Relaxed crystal structures

CsNi(CN)2Cl (I4/mmm), relaxed in r2SCAN:
{"group": "I4/mmm", "cell": {"a": 7.095, "c": 11.075}, "sites": [["Cs", "4d", 0, 0.5, 0.25], ["Ni", "2a", 0, 0, 0], ["Ni", "2b", 0, 0, 0.5], ["C", "8h", 0.1825, 0.1825, 0], ["N", "8h", 0.2983, 0.2983, 0], ["Cl", "4e", 0, 0, 0.2772]]}

CsNi(CN)2 (C2/m), relaxed in r2SCAN:
{"group": "C2/m", "cell": {"a": 6.429, "b": 5.509, "c": 7.51, "beta": 109.87}, "sites": [["Cs", "2a", 0, 0, 0], ["Ni", "2c", 0, 0, 0.5], ["C", "4i", 0.7057, 0, 0.3443], ["N", "4i", 0.5222, 0, 0.2419]]}

TlNi(CN)3 (C2), no spin, relaxed in r2SCAN:
{"group": "C2", "cell": {"a": 6.917, "b": 4.793, "c": 9.072, "beta": 81.72}, "sites": [["Tl", "2a", 0, 0, 0], ["Ni", "2b", 0, 0.4856, 0.5], ["C", "2b", 0, 0.8596, 0.5], ["N", "2b", 0, 0.1015, 0.5], ["C", "4c", 0.5642, -0.0039, 0.2958], ["N", "4c", 0.605, 0.0028, 0.1666]]}

CsNi(CN)3 (C2), relaxed in r2SCAN:
{"group": "C2", "cell": {"a": 8.398, "b": 4.807, "c": 8.938, "beta": 83.72}, "sites": [["Cs", "2a", 0, 0, 0], ["Ni", "2b", 0, 0.4842, 0.5], ["C", "2b", 0, 0.8583, 0.5], ["N", "2b", 0, 0.0996, 0.5], ["C", "4c", 0.593, 0.9944, 0.3034], ["N", "4c", 0.6487, 0.0009, 0.1783]]}
